Relaxed structures: amorphous Hf52Sc48 oxynitride with 50% N

A learned potential made each cell by melting and quenching, and DFT then relaxed it at 0 K.

A cell of the glass, with its volume free (Hf22N30O29Sc20), relaxed in r2SCAN+rVV10:
101
Lattice="10.8685 0 0 0 10.8685 0 0 0 10.8685" pbc="T T T"
O 4.686 3.293 0.071
O 5.08 0.655 0.208
O 10.415 1.498 0.231
O 4.639 6.229 0.217
N 2.135 9.758 0.187
Sc 0.691 3.422 0.731
Sc 9.545 5.771 0.968
O 7.734 10.845 0.997
Hf 0.879 8.386 1.059
Hf 8.549 8.829 1.123
Sc 6.308 6.609 1.208
N 6.146 8.726 1.159
Hf 1.065 0.466 1.415
O 2.535 7.199 1.374
N 10.263 9.82 1.352
Sc 4.051 2.013 1.58
Hf 3.442 5.395 1.724
Sc 8.7 1.981 1.798
O 8.267 6.954 2.05
O 10.019 4.102 2.142
O 1.912 3.96 2.247
O 0.06 6.766 2.46
Hf 6.387 10.262 2.613
O 2.392 1.466 2.768
O 5.14 6.155 2.768
N 10.363 1.271 2.927
N 1.402 9.776 2.901
O 4.725 0.52 3.046
N 4.632 3.52 3.022
O 7.223 1.388 3.063
N 8.299 9.339 3.407
Hf 0.439 5.02 3.498
O 2.419 5.817 3.641
Hf 10.263 10.113 3.551
O 3.551 8.892 3.846
Sc 1.888 7.815 3.853
Sc 8.858 7.2 4.044
Hf 2.839 10.852 4.148
Hf 2.95 3.394 4.218
Hf 5.769 2.012 4.359
O 5.964 9.382 4.376
Hf 5.488 5.329 4.586
O 10.764 8.37 4.555
Hf 10.554 1.826 4.867
N 0.972 3.492 4.888
N 7.305 6.292 5.039
N 10.175 5.713 5.167
N 3.832 1.902 5.313
N 6.478 3.688 5.341
N 1.108 0.463 5.446
Hf 4.494 8.58 5.537
Hf 7.703 9.851 5.489
N 9.278 0.299 5.589
O 3.805 4.618 5.642
N 6.523 0.834 6.057
Sc 8.155 4.633 6.119
N 2.203 7.614 6.064
O 5.034 6.725 6.283
Hf 0.042 7.381 6.28
N 3.625 10.192 6.369
N 9.515 3.072 6.494
N 8.842 8.351 6.548
Hf 0.302 4.165 6.692
Sc 2.508 1.382 6.891
Sc 7.078 7.206 6.878
O 6.193 9.063 6.879
Sc 5.107 3.269 7.038
Sc 10.664 10.499 7.026
Sc 8.107 1.66 7.16
Sc 3.348 6.014 7.177
Hf 5.262 10.862 7.445
O 0.23 5.929 7.765
O 0.222 8.688 7.917
Sc 2.317 8.922 7.857
N 1.572 3.13 7.974
O 8.198 5.902 8.001
N 6.953 3.256 8.18
O 4.237 4.593 8.262
N 1.624 0.171 8.388
O 9.696 0.854 8.387
N 4.291 1.686 8.396
Sc 9.312 7.865 8.829
O 6.913 0.48 8.961
N 2.596 7.124 8.951
Sc 0.545 1.762 9.178
N 4.466 9.495 9.219
Sc 3.197 3.455 9.508
Hf 8.341 4.277 9.5
Hf 0.945 5.966 9.635
Hf 3.147 0.235 9.879
Hf 6.07 2.243 9.851
N 8.161 9.073 9.908
Sc 8.775 0.502 10.152
N 10.333 4.416 10.167
Hf 6.174 9.856 10.315
Sc 3.639 7.902 10.545
N 10.508 7.278 10.586
N 7.908 2.521 10.725
N 2.151 1.852 10.848
O 2.166 4.771 10.768
O 7.706 5.542 10.864

A cell of the glass, with its volume free (Hf21N28O30Sc20), relaxed in r2SCAN+rVV10:
99
Lattice="10.8557 0 0 0 10.8557 0 0 0 10.8557" pbc="T T T"
N 8.685 2.389 0.027
Hf 7.295 7.018 0.021
N 3.184 7.451 0.038
O 0.996 5.327 0.336
N 8.26 10.452 0.348
Sc 6.773 1.495 0.536
O 9.14 7.597 0.471
Hf 4.181 9.072 0.573
Sc 1.936 0.414 0.684
Sc 9.854 1.068 1.111
Sc 8.124 4.107 1.139
N 0.845 2.072 1.337
O 4.755 5.163 1.304
N 6.043 8.266 1.295
O 0.252 10.14 1.441
Hf 2.295 6.281 1.588
O 3.559 1.778 1.926
O 7.522 6.002 1.906
Hf 7.451 9.675 2.006
O 6.602 2.974 2.054
N 2.961 9.839 2.09
O 9.756 4.677 2.318
Sc 4.438 3.535 2.411
Hf 9.539 6.865 2.374
O 6.156 0.316 2.469
Sc 5.664 6.626 2.521
N 0.711 7.269 2.454
N 2.444 4.279 2.716
O 8.749 0.95 2.809
Hf 1.138 9.178 3.051
Sc 4.206 0.286 3.186
Hf 1.728 2.424 3.154
O 3.614 6.762 3.209
N 8.703 8.616 3.209
Sc 7.13 1.8 3.653
Hf 9.849 4.355 4.278
O 8.95 6.18 4.311
O 4.721 3.88 4.381
Sc 9.923 1.076 4.47
N 6.069 7.085 4.459
N 2.999 1.337 4.559
N 0.277 2.763 4.558
N 0.561 10.524 4.647
O 8.253 3.115 4.731
Sc 2.644 5.019 4.707
O 4.348 9.865 4.806
Hf 4.068 7.805 4.924
Hf 8.01 7.8 4.929
N 2.043 8.343 4.971
O 5.869 1.234 5.201
N 0.586 5.314 5.431
Sc 5.802 5.205 5.577
Hf 2.338 10.357 5.697
N 8.57 0.373 5.832
Hf 4.165 2.346 5.889
N 3.983 6.115 6.08
Hf 0.793 7.189 6.177
N 9.805 8.134 6.268
Sc 5.71 10.246 6.36
Sc 7.464 1.997 6.599
Sc 0.706 3.305 6.643
N 2.721 3.661 6.555
O 7.036 8.754 6.576
O 5.998 3.504 6.756
O 7.305 6.224 6.807
Hf 10.07 10.285 6.818
O 4.336 8.806 7.085
O 3.564 0.836 7.298
N 0.142 1.347 7.359
O 1.398 9.7 7.464
Sc 5.603 7.385 7.665
N 8.572 3.159 7.807
Hf 3.227 5.177 7.845
Hf 8.569 7.814 7.884
O 6.222 0.514 8.001
N 1.679 6.554 7.99
Hf 7.437 4.763 8.271
Sc 1.579 0.593 8.545
N 5.23 5.487 8.483
N 9.142 9.683 8.58
O 9.151 6.071 8.713
Hf 9.826 2.251 9.053
N 0.375 3.709 9.064
Sc 2.231 8.274 9.111
N 6.838 8.076 9.18
Hf 4.52 0.969 9.267
Sc 0.203 5.964 9.429
Sc 7.247 10.086 9.369
O 3.133 4.383 9.796
O 0.45 8.005 9.823
O 2.636 1.743 9.94
O 3.029 10.121 9.919
O 0.164 0.486 10.048
N 5.488 2.503 10.108
Hf 5.114 4.479 10.271
N 7.186 5.018 10.337
Sc 10.096 9.406 10.513
O 5.514 10.65 10.555
Hf 1.556 3.434 10.684

A cell of the glass, with its volume free (Hf22N30O29Sc20), relaxed in r2SCAN+rVV10:
101
Lattice="10.9599 0 0 0 10.9599 0 0 0 10.9599" pbc="T T T"
Sc 6.275 10.648 0.111
N 4.989 1.392 0.341
Sc 10.876 9.982 0.265
O 7.938 3.501 0.499
Hf 3.074 8.332 0.648
Hf 8.411 7.498 0.673
O 5.294 4.084 0.816
N 9.711 5.899 0.756
O 10.825 1.167 0.92
N 2.106 10.143 0.959
N 9.609 8.975 1.444
N 7.649 0.652 1.458
Hf 5.839 5.944 1.564
N 1.509 7.285 1.553
O 6.203 9.373 1.587
Hf 6.258 2.328 1.67
Sc 1.163 2.733 1.819
N 4.272 7.173 1.967
Hf 8.778 4.574 2.164
Hf 9.288 1.517 2.318
O 2.743 4 2.28
O 7.339 7.387 2.391
N 10.411 3.39 2.678
Hf 7.911 9.808 2.719
Sc 2.586 6.099 2.817
Sc 10.834 7.531 2.934
Hf 2.002 10.592 2.956
N 6.776 5.011 3.12
O 7.883 2.745 3.185
N 5.165 2.201 3.439
Sc 5.173 8.695 3.384
O 1.714 1.626 3.464
N 9.438 5.902 3.585
O 9.465 0.131 3.664
N 0.801 9.271 3.872
N 0.974 6.079 3.998
N 3.626 10.021 3.976
Hf 3.436 3.053 4.106
N 6.516 10.126 4.14
Hf 7.667 6.445 4.358
O 8.805 8.544 4.442
Hf 10.627 4.595 4.54
Hf 6.497 3.455 4.636
Sc 5.149 0.482 4.862
O 3.195 7.226 5.042
O 1.654 3.8 5.071
N 6.036 7.523 5.094
Sc 10.246 9.884 5.181
N 4.615 4.401 5.315
Sc 2.282 9.066 5.408
Hf 0.918 2.038 5.701
O 7.744 4.747 5.711
N 3.375 1.727 5.793
O 10.045 2.768 5.767
Sc 7.274 9.209 5.812
Sc 1.519 6.279 5.904
O 6.444 1.934 5.964
Hf 4.68 6.406 6.037
O 1.023 0.036 6.055
N 10.681 5.277 6.653
N 0.647 8.072 6.671
O 5.762 10.332 6.735
O 8.863 10.43 6.728
Sc 3.68 3.497 7.132
Sc 8.733 3.643 7.23
N 3.104 9.49 7.312
Hf 2.698 0.579 7.402
N 2.736 5.382 7.355
N 8.243 7.928 7.445
Hf 10.091 7.063 7.6
Sc 6.276 1.185 7.827
N 1.57 2.435 7.755
N 5.112 7.232 8.057
Hf 0.843 4.386 8.312
Hf 4.832 9.368 8.264
O 7.353 2.71 8.486
O 7.994 5.174 8.523
Sc 1.447 8.894 8.49
O 4.322 0.805 8.554
Hf 8.758 9.799 8.625
Hf 7.024 6.949 8.808
N 4.574 4.067 9.036
O 6.905 10.643 9.047
N 10.227 3.231 9.078
Hf 3.528 5.957 9.069
O 10.633 5.934 9.192
O 1.601 10.928 9.167
O 10.481 8.641 9.263
O 9.901 0.174 9.664
Hf 0.342 1.617 9.683
Sc 6.447 3.988 9.846
N 2.381 7.601 9.811
O 7.751 8.491 9.981
Sc 9.189 4.658 10.129
N 2.048 4.817 10.145
O 4.451 9.6 10.291
Sc 3.315 0.396 10.584
N 6.864 6.093 10.738
Sc 0.833 6.368 10.818
O 2.049 2.083 10.894
Sc 3.565 3.475 10.862

A cell of the glass, with its volume free (Hf22N30O29Sc20), relaxed in r2SCAN+rVV10:
101
Lattice="10.8777 0 0 0 10.8777 0 0 0 10.8777" pbc="T T T"
Sc 1.885 7.164 0.12
O 5.22 10.561 0.141
Sc 7.708 5.973 0.262
O 2.68 0.929 0.413
N 9.295 3.856 0.366
N 6.104 7.409 0.509
O 4.231 3.622 0.634
O 1.545 3.163 0.683
O 2.925 9.128 0.799
N 0.108 10.748 0.965
Sc 6.056 2.812 1.222
N 3.47 6.247 1.171
N 0.463 8.04 1.334
O 0.798 5.383 1.422
N 8.693 7.277 1.556
Sc 3.979 10.747 1.667
O 7.082 4.51 1.76
O 7.867 1.664 1.938
Sc 1.427 1.565 2.047
Hf 2.635 4.365 1.954
Hf 9.486 0.273 2.162
O 7.782 10.059 2.218
O 5.021 1.481 2.318
Hf 8.943 3.373 2.305
Hf 6.981 8.225 2.334
Hf 10.366 6.548 2.483
Hf 1.176 9.107 2.929
O 5.332 9.692 2.908
N 10.376 1.973 2.972
Hf 3.957 6.655 3.091
O 2.451 10.796 3.147
N 2.5 2.807 3.302
O 4.592 4.608 3.262
Hf 6.619 0.58 3.363
O 9.267 5.018 3.514
Sc 6.54 4.79 3.749
O 5.987 6.872 3.681
O 2.309 5.511 3.836
O 10.357 10.208 3.784
N 6.641 2.787 3.897
N 2.826 8.171 3.905
Sc 4.499 2.584 4.094
N 0.052 7.645 4.088
O 8.063 8.334 4.292
Hf 3.92 9.795 4.73
O 5.123 0.672 4.905
O 7.919 0.593 4.973
Hf 10.326 1.256 5.02
Hf 1.932 3.647 5.127
Sc 1.588 6.871 5.279
Hf 9.7 8.811 5.466
Sc 9.517 5.037 5.563
Hf 6.89 7.341 5.626
N 9.445 2.957 5.719
N 5.507 8.889 5.667
Sc 7.466 2.668 5.779
N 7.121 4.919 5.918
N 1.066 1.995 6.028
N 3.701 3.324 6.041
N 0.738 5.022 6.283
O 10.436 10.549 6.344
O 8.904 6.866 6.409
N 2.993 9.951 6.545
Sc 6.559 10.603 6.475
O 0.331 7.974 6.713
O 2.823 7.067 6.962
N 8.271 9.452 7.1
Sc 2.537 0.99 7.221
O 6.484 1.807 7.414
Sc 4.559 8.295 7.425
Hf 10.671 3.041 7.529
Hf 4.886 3.289 7.685
N 6.284 7.159 7.672
Hf 1.758 8.875 7.823
Sc 2.22 5.285 7.992
Hf 7.557 5.573 7.979
N 9.389 4.535 8.245
Sc 10.343 6.714 8.236
Hf 9.975 10.63 8.373
N 5.7 9.741 8.488
N 1.291 0.071 8.588
N 4.003 1.722 8.604
N 9.548 1.707 8.636
Hf 7.415 8.646 8.709
O 1.329 3.393 8.861
N 3.868 4.547 8.948
O 3.18 8.336 9.238
Sc 5.652 0.714 9.35
N 1.02 6.074 9.441
N 0.242 8.788 9.406
N 8.685 7.052 9.512
Hf 8.313 3.073 9.629
N 6.726 4.636 9.576
O 8.624 9.917 9.918
Sc 2.93 2.738 10.035
O 6.77 2.021 10.407
Sc 0.288 4.397 10.487
Sc 4.831 5.336 10.515
Sc 4.736 8.752 10.518
Hf 1.563 10.266 10.538
Hf 9.706 8.461 10.846

A cell of the glass, with its volume free (Hf21N28O30Sc20), relaxed in r2SCAN+rVV10:
99
Lattice="10.8181 0 0 0 10.8181 0 0 0 10.8181" pbc="T T T"
Hf 10.087 1.482 0.053
Sc 1.792 10.352 0.088
Hf 10.217 4.562 0.209
Sc 8.102 7.813 0.3
N 1.365 5.336 0.413
O 1.221 8.513 0.523
Hf 6.688 3.937 0.637
Hf 6.878 0.53 0.683
Sc 4.082 2.205 0.837
Sc 5.02 6.415 1.18
O 8.166 9.681 1.316
O 0.302 0.192 1.388
O 2.939 0.539 1.485
N 0.214 2.939 1.477
O 8.64 4.317 1.617
O 9.476 7.071 1.633
O 8.591 1.475 1.696
N 6.069 2.298 1.687
O 6.691 7.492 1.951
N 5.64 10.47 2.017
Hf 1.711 4.937 2.447
O 6.117 4.95 2.412
Sc 0.436 8.17 2.363
N 2.996 3.196 2.465
Hf 1.518 1.667 2.573
Sc 7.857 6.012 2.562
Sc 9.401 10.703 2.739
N 3.545 5.959 2.763
Hf 9.66 3 3.105
Sc 6.671 9.133 3.054
Sc 3.906 10.38 3.176
O 2.271 9.094 3.367
N 0.952 6.665 3.468
Hf 6.619 1.463 3.565
Hf 4.538 4.283 3.589
O 10.354 9.263 3.806
N 10.618 1.275 3.907
N 0.265 4.202 4.074
O 2.548 0.828 4.239
Sc 2.926 7.29 4.22
N 7.887 10.509 4.259
N 8.159 2.672 4.48
O 8.199 6.16 4.506
N 5.182 0.362 4.581
O 5.584 2.818 4.656
Hf 10.227 6.108 4.788
N 5.488 8.461 4.81
Sc 1.167 10.272 4.769
N 5.412 5.338 5.221
O 3.271 3.51 5.371
Hf 9.194 9.357 5.58
Sc 3.988 1.573 5.738
Sc 6.916 3.878 5.798
N 2.473 5.958 5.774
Hf 9.347 1.572 5.893
Hf 1.315 4.005 5.867
Hf 6.338 7.014 5.938
Hf 6.3 10.243 6.003
N 10.231 7.694 6.078
O 2.075 8.833 6.253
N 10.603 10.574 6.452
O 7.67 8.456 6.634
N 10.774 5.342 6.735
O 0.034 2.672 6.839
Hf 4.079 5.057 6.784
N 8.081 0.261 7.016
Hf 1.273 7.009 6.998
O 8.231 2.906 7.111
N 5.338 0.739 7.284
N 2.443 0.996 7.303
O 7.847 5.63 7.398
O 5.588 3.741 7.533
N 5.182 6.651 7.686
Hf 1.399 10.106 7.742
O 2.391 3.957 7.876
Sc 9.125 7.204 7.906
Sc 9.517 4.223 8.003
Sc 6.94 1.771 8.327
Hf 1.302 2.226 8.546
O 0.321 8.37 8.509
Sc 9.229 10.312 8.579
Sc 4.003 0.764 8.781
Sc 6.408 5.242 8.836
N 2.384 6.497 8.826
Sc 3.976 7.859 8.952
O 3.002 9.781 9.187
O 8.46 8.605 9.299
N 0.392 0.367 9.413
N 9.889 5.994 9.548
N 10.41 3.121 9.607
O 7.416 3.528 9.63
O 8.355 0.799 9.869
Hf 2.858 4.516 9.905
N 2.785 2.357 9.992
Hf 0.823 7.05 10.037
O 5.557 1.117 10.074
N 4.724 4.494 10.72
O 7.004 6.02 10.743
O 4.52 7.764 10.729

A cell of the glass, with its volume free (Hf22N30O29Sc20), relaxed in r2SCAN+rVV10:
101
Lattice="10.8447 0 0 0 10.8447 0 0 0 10.8447" pbc="T T T"
Sc 2.931 9.435 0.023
Hf 0.627 1.08 0.11
O 2.855 5.683 0.103
O 8.329 4.93 0.341
Hf 9.258 9.469 0.547
Hf 3.68 2.322 0.562
Hf 10.177 3.972 0.647
O 5.782 6.684 0.601
Sc 0.995 6.695 0.661
O 4.931 9.463 0.84
O 2.518 0.45 1.047
Sc 7.743 6.666 1.191
N 9.887 7.67 1.243
O 7.461 10.081 1.193
O 0.857 2.691 1.335
Sc 6.905 3.11 1.277
Hf 4.372 5.279 1.26
N 10.511 10.829 1.526
N 5.254 1.338 1.627
O 2.471 8.074 1.576
O 8.853 2.896 1.969
N 0.268 5.229 1.977
N 3.389 3.593 2.164
Hf 6.016 10.415 2.669
Sc 9.647 1.219 2.952
Hf 1.499 3.938 2.998
O 4.754 6.18 3.011
Sc 1.616 10.738 2.995
Sc 10.004 6.763 3.139
N 6.443 3.491 3.196
N 7.991 6.035 3.16
Hf 3.36 7.719 3.327
Hf 4.606 2.423 3.509
O 5.296 8.777 3.583
O 7.957 0.142 3.685
O 10.745 2.84 3.74
O 2.128 6.148 3.803
Sc 8.905 4.046 3.855
N 2.608 1.388 4.115
Hf 6.202 5.299 4.163
N 2.456 9.317 4.218
N 10.786 0.114 4.444
N 5.403 0.691 4.352
O 10.342 5.361 4.691
N 9.962 8.009 4.83
O 1.937 3.757 5.138
O 4.676 3.779 5.093
Hf 9.174 9.838 5.058
Sc 0.881 1.861 5.226
O 8.686 2.428 5.181
Sc 3.625 10.776 5.32
Hf 7.093 1.202 5.38
Sc 6.108 8.438 5.506
Sc 1.378 5.614 5.592
O 5.29 6.558 5.578
Sc 1.026 8.918 5.646
N 7.653 4.928 5.708
Hf 9.182 6.496 6.155
N 7.377 10.205 6.256
N 4.716 9.357 6.531
Hf 3.45 3.316 6.555
N 1.788 7.336 6.677
N 7.51 7.519 6.873
O 10.037 9.74 6.875
N 4.225 1.37 6.963
Hf 8.436 3.612 6.99
O 2.087 10.123 7.066
Sc 6.202 5.904 7.246
N 10.166 4.666 7.341
N 1.258 1.846 7.368
N 7.306 1.813 7.586
Hf 5.662 10.748 7.662
O 4.835 4.18 7.819
N 2.214 4.783 7.822
Sc 3.375 8.475 7.761
N 9.885 7.274 8.039
Sc 0.356 10.8 8.001
Hf 8.485 8.833 8.201
Hf 0.927 6.612 8.404
Hf 0.657 3.516 8.498
N 7.45 4.64 8.515
Hf 2.982 0.878 8.557
O 4.769 6.935 8.629
Sc 6.059 3.129 9.047
Hf 8.501 1.178 9.239
Sc 3.733 5.251 9.159
N 4.196 9.905 9.158
O 6.969 10.191 9.17
Hf 8.877 5.864 9.33
N 9.662 10.33 9.506
O 4.702 1.529 9.611
O 1.905 7.848 9.627
O 1.549 10.629 9.641
O 2.258 2.426 9.845
N 10.132 2.382 9.795
N 0.059 5.308 9.989
N 7.892 7.7 9.959
Sc 5.799 8.069 10.074
O 7.202 1.842 10.508
Sc 5.78 0.171 10.706
N 5.139 3.892 10.81
